Relaxed point defects in Cu3PSe4 (Pmn21)

Each is one defect in a periodic cell, named by the atoms that it adds and removes. Nearby atoms may have rearranged, and its site needn't be the most stable one. Unless it was free, the lattice is the bulk crystal's, which may come from another functional.

One interstitial P atom (Cu24P9Se32, charge +3), loosely relaxed in r2SCAN:
65
Lattice="7.6747 6.6686 -6.3768 7.6747 -6.6686 -6.3768 -7.6747 6.6686 -6.3768" pbc="T T T"
P 7.675 5.403 -16.046
Se 5.814 4.418 -15.236
Se 9.532 4.41 -15.239
Se 3.816 7.843 -15.086
P 4.036 1.074 -12.869
P 11.309 1.07 -12.874
Cu 9.607 4.49 -12.851
Cu 1.937 11.164 -12.87
Cu 7.669 0.963 -12.797
Cu 1.903 4.451 -12.818
Cu 5.743 4.491 -12.847
P 3.829 7.818 -12.788
Cu 0.001 1.157 -12.596
Se 2.205 2.196 -12.056
Se 5.788 2.219 -12.06
Se 9.56 2.217 -12.067
Se 1.972 8.906 -12.062
Se 3.831 5.705 -12.049
Se -0.01 5.487 -11.877
Se 7.675 5.467 -11.869
Se -0.002 12.168 -11.934
P -0.002 2.433 -10.608
Cu 5.8 2.156 -9.664
Cu 9.547 2.159 -9.669
Cu 3.864 5.652 -9.652
Cu -1.865 8.842 -9.677
Cu 1.842 8.833 -9.688
P 7.675 -1.197 -9.573
Cu 3.845 -1.041 -9.614
Cu 11.503 -1.042 -9.613
Cu -1.983 2.298 -9.559
Cu 1.977 2.305 -9.555
P 0 5.525 -9.603
P 7.675 5.513 -9.584
Se 5.813 4.424 -8.88
Se 9.537 4.423 -8.876
Se 5.804 -2.27 -8.829
Se 9.543 -2.272 -8.825
Se 7.675 0.912 -8.814
Se -0.009 7.606 -8.803
Se 0.001 0.85 -8.724
Se 3.856 1.174 -8.708
Se -1.898 4.528 -8.741
Se 1.901 4.537 -8.739
Se -3.776 7.833 -8.741
Se 3.765 7.842 -8.745
Cu 5.738 4.49 -6.496
Cu 5.75 -2.227 -6.445
Cu 7.674 1.025 -6.433
P 3.847 1.15 -6.411
Cu -1.937 4.478 -6.381
Cu 1.938 4.477 -6.376
Cu -0.001 1.051 -6.224
Se 5.472 -4.482 -5.679
Se 3.84 -0.963 -5.671
Se 5.706 2.235 -5.677
Se -1.995 2.228 -5.625
Se 1.998 2.227 -5.627
Se -3.831 5.688 -5.632
Se 3.833 5.686 -5.632
Se 0 5.452 -5.458
Cu 3.815 -1.024 -3.273
Cu -1.898 2.119 -3.235
Cu 1.895 2.122 -3.237
Se 0 0.949 -2.359

One interstitial P atom (Cu24P9Se32, charge +1), relaxed in r2SCAN:
65
Lattice="7.6747 6.6686 -6.3768 7.6747 -6.6686 -6.3768 -7.6747 6.6686 -6.3768" pbc="T T T"
P 7.661 5.502 -15.981
Se 5.809 4.433 -15.224
Se 9.48 4.373 -15.23
Se 3.871 7.834 -15.081
Cu 9.562 4.477 -12.858
Cu 1.969 11.209 -12.853
Cu 7.663 0.954 -12.77
P 3.933 1.084 -12.835
P 11.519 1.174 -12.776
Cu 5.676 4.498 -12.843
P 3.829 7.827 -12.822
Cu 1.628 4.526 -12.453
Se 5.73 2.226 -12.051
Se 9.642 2.226 -12.063
Se -0.339 5.846 -12.081
Se 1.99 8.946 -12.068
Se 2.077 2.112 -12.015
Se 3.774 5.728 -12.023
Se 7.644 5.445 -11.873
Se 0.019 12.149 -11.876
P 0.97 4.011 -10.228
P -0.486 5.586 -9.805
Cu 9.629 2.144 -9.692
Cu -1.854 2.191 -9.652
Cu 5.767 2.179 -9.668
Cu 4.17 5.875 -9.69
Cu 1.82 8.797 -9.713
Cu 3.817 -1.188 -9.61
P 7.671 -1.201 -9.588
P 7.732 5.484 -9.601
Cu -1.802 8.839 -9.627
Cu 11.437 -1.084 -9.509
Cu 2.038 2.046 -9.517
Se 5.821 -2.342 -8.919
Se 7.694 0.951 -8.922
Se 5.891 4.437 -8.85
Se 9.546 4.396 -8.851
Se 0.016 0.928 -8.781
Se -2.144 4.437 -8.837
Se 0.027 7.515 -8.793
Se 9.477 -2.255 -8.657
Se 3.966 0.992 -8.666
Se 2.528 4.356 -8.715
Se -3.78 7.888 -8.715
Se 3.807 7.956 -8.682
Cu 5.628 -2.192 -6.562
Cu 7.617 1.33 -6.576
Cu -1.917 4.474 -6.456
Cu 5.734 4.576 -6.478
Cu 7.681 -5.646 -6.416
Cu 0.013 0.987 -6.391
P 3.838 1.132 -6.409
Cu 2.041 4.485 -6.382
Se 5.716 -4.41 -5.663
Se -1.975 2.199 -5.678
Se 3.769 -0.964 -5.633
Se 1.973 2.214 -5.642
Se 5.633 2.331 -5.633
Se -3.796 5.679 -5.622
Se 3.878 5.768 -5.557
Se 0.038 5.414 -5.498
Cu 3.682 -0.944 -3.263
Cu -1.859 2.016 -3.305
Cu 1.946 2.213 -3.258
Se 0.064 0.919 -2.437

One interstitial P atom (Cu24P9Se32, charge -1), loosely relaxed in r2SCAN:
65
Lattice="7.6747 6.6686 -6.3768 7.6747 -6.6686 -6.3768 -7.6747 6.6686 -6.3768" pbc="T T T"
P 7.682 5.5 -15.918
Se 5.805 4.455 -15.174
Se 9.584 4.496 -15.167
Se 3.825 7.909 -15.054
Cu 14.758 0.451 -12.911
Cu 2.162 11.221 -12.897
Cu 7.941 0.834 -12.846
P 11.462 1.191 -12.779
Cu 5.771 4.505 -12.788
Cu 9.683 4.554 -12.788
P 3.894 7.867 -12.77
P 4.182 1.29 -12.683
Cu 1.881 4.344 -12.747
Cu -0.006 7.823 -12.72
Se 0.987 2.185 -12.132
Se 6.168 2.218 -12.114
Se 3.804 5.724 -12.055
Se 9.652 2.259 -12.01
Se 2.043 8.976 -12.019
Se 3.896 -0.824 -11.933
Se 7.707 5.525 -11.884
Se 0.004 5.615 -11.859
Se 0.098 11.867 -11.8
P 3.156 2.724 -11.46
Cu 1.653 2.198 -9.812
Cu 5.767 2.176 -9.762
P 7.688 -1.129 -9.552
Cu 11.52 -0.982 -9.584
Cu 9.517 2.145 -9.623
Cu -1.907 2.18 -9.645
P 7.667 5.525 -9.621
P -0.004 5.586 -9.602
Cu 3.818 5.626 -9.643
Cu -1.927 8.875 -9.615
Cu 1.938 8.923 -9.632
Cu 3.887 -0.855 -9.529
Cu -3.8 5.67 -9.445
Se 5.821 4.43 -8.874
Se 9.526 4.435 -8.858
Se 5.807 -2.186 -8.799
Se 9.554 -2.202 -8.792
Se 7.622 0.973 -8.753
Se 3.734 1.406 -8.772
Se -1.826 4.442 -8.813
Se 1.809 4.464 -8.825
Se 0.024 7.671 -8.813
Se -0.045 0.934 -8.735
Se 3.823 7.843 -8.688
Se -3.824 7.902 -8.595
Cu 5.728 4.647 -6.5
Cu 5.768 -2.142 -6.417
P 3.896 1.129 -6.389
Cu 1.967 4.45 -6.445
Cu -1.984 4.551 -6.444
Cu 0.046 1.091 -6.345
Se 5.657 -4.458 -5.656
Se 2.044 2.213 -5.579
Se -1.913 2.305 -5.626
Se 5.693 2.334 -5.619
Se 3.813 5.748 -5.608
Se 3.898 -0.946 -5.488
Se 0.026 5.394 -5.451
Cu -1.931 2.221 -3.247
Cu 1.895 2.192 -3.182
Se -0.041 0.93 -2.427

One interstitial P atom (Cu24P9Se32, atomic moments summing to 0.7 μB), loosely relaxed in r2SCAN:
65
Lattice="7.6747 6.6686 -6.3768 7.6747 -6.6686 -6.3768 -7.6747 6.6686 -6.3768" pbc="T T T"
P 7.688 5.501 -15.923
Cu 3.861 5.663 -15.934
Se 5.827 4.429 -15.185
Se 9.578 4.483 -15.177
Se 3.823 7.893 -15.058
Cu 2.137 11.241 -12.908
Cu 7.898 0.841 -12.836
P 11.448 1.191 -12.787
Cu 5.766 4.498 -12.808
Cu 9.669 4.54 -12.799
P 3.867 7.884 -12.789
P 4.174 1.272 -12.721
Cu 1.936 4.39 -12.73
Cu 0.003 7.824 -12.724
Se 6.126 2.22 -12.07
Se 0.96 2.252 -12.043
Se 9.639 2.252 -12.015
Se 3.839 5.767 -12.025
Se 2.039 8.989 -12.02
Se 3.888 -0.826 -11.939
Se 7.704 5.52 -11.89
Se 0.008 5.624 -11.86
Se 0.089 11.892 -11.808
P 3.125 2.73 -11.517
Cu 1.745 2.133 -9.745
Cu 5.774 2.16 -9.706
Cu -1.92 8.852 -9.653
P 7.685 -1.14 -9.552
Cu -1.917 2.181 -9.636
Cu 9.529 2.152 -9.629
P 7.673 5.519 -9.631
P 0.007 5.565 -9.599
Cu 3.831 5.628 -9.613
Cu 1.913 8.907 -9.635
Cu 3.897 -0.901 -9.543
Cu -3.806 5.693 -9.513
Se 5.83 4.431 -8.868
Se 9.534 4.442 -8.873
Se 5.82 -2.214 -8.802
Se 9.548 -2.215 -8.79
Se 7.648 0.959 -8.753
Se -1.835 4.451 -8.835
Se 1.832 4.456 -8.819
Se 0.012 7.65 -8.812
Se -0.051 0.933 -8.734
Se 3.786 1.308 -8.653
Se 3.814 7.854 -8.691
Se -3.827 7.908 -8.615
Cu 7.122 -6.167 -6.518
Cu -1.982 4.554 -6.459
Cu 5.734 4.665 -6.5
Cu 5.78 -2.141 -6.423
P 3.867 1.164 -6.359
Cu 1.995 4.513 -6.445
Cu 0.032 1.09 -6.339
Se 5.685 2.339 -5.65
Se 5.623 -4.446 -5.647
Se 3.889 -0.931 -5.552
Se -1.951 2.292 -5.639
Se 2.019 2.255 -5.591
Se 3.833 5.767 -5.583
Se 0.023 5.383 -5.453
Cu -1.929 2.196 -3.263
Cu 1.877 2.185 -3.193
Se -0.044 0.919 -2.43

One interstitial P atom (Cu24P9Se32, charge +2, atomic moments summing to 0.7 μB), loosely relaxed in r2SCAN:
65
Lattice="7.6747 6.6686 -6.3768 7.6747 -6.6686 -6.3768 -7.6747 6.6686 -6.3768" pbc="T T T"
P 7.673 5.354 -16.06
Se 5.81 4.388 -15.25
Se 9.536 4.387 -15.249
Se 3.8 7.829 -15.08
P 4.034 1.096 -12.864
P 11.312 1.097 -12.866
Cu 5.738 4.488 -12.863
Cu 9.608 4.488 -12.864
Cu 1.962 11.186 -12.884
Cu 7.675 0.944 -12.791
Cu 1.908 4.465 -12.818
P 3.829 7.807 -12.793
Cu 0.001 1.134 -12.545
Se 2.215 2.207 -12.06
Se 5.804 2.22 -12.058
Se 9.545 2.22 -12.057
Se 1.979 8.909 -12.072
Se 3.835 5.704 -12.037
Se -0.002 5.491 -11.871
Se 7.673 5.461 -11.886
Se 0 12.126 -11.931
P -0.001 2.332 -10.533
Cu 5.81 2.153 -9.67
Cu 9.538 2.156 -9.668
Cu -1.865 8.795 -9.706
Cu 1.852 8.796 -9.712
P 7.674 -1.182 -9.586
Cu 3.843 -1.051 -9.603
Cu 11.504 -1.052 -9.606
Cu -2.02 2.296 -9.565
Cu 2.015 2.298 -9.562
P -0.001 5.531 -9.597
P 7.673 5.53 -9.598
Cu 3.891 5.675 -9.648
Se 5.829 4.424 -8.88
Se 9.518 4.425 -8.878
Se 5.827 -2.261 -8.825
Se 9.522 -2.261 -8.823
Se 7.674 0.914 -8.806
Se -1.911 4.56 -8.752
Se -0.003 7.605 -8.801
Se -0.001 0.859 -8.728
Se 3.872 1.162 -8.704
Se 1.909 4.561 -8.75
Se -3.795 7.862 -8.736
Se 3.786 7.866 -8.737
Cu 5.716 4.513 -6.508
Cu 5.759 -2.205 -6.441
Cu 7.674 1.024 -6.426
P 3.841 1.138 -6.417
Cu -1.95 4.485 -6.391
Cu 1.95 4.488 -6.39
Cu 0 1.056 -6.212
Se 5.457 -4.462 -5.684
Se 3.835 -0.965 -5.661
Se 5.692 2.239 -5.691
Se -2.006 2.229 -5.623
Se 2.005 2.23 -5.624
Se -3.825 5.71 -5.623
Se 3.827 5.709 -5.626
Se -0.001 5.431 -5.471
Cu 3.783 -0.995 -3.273
Cu -1.873 2.131 -3.237
Cu 1.868 2.134 -3.237
Se -0.003 0.937 -2.335
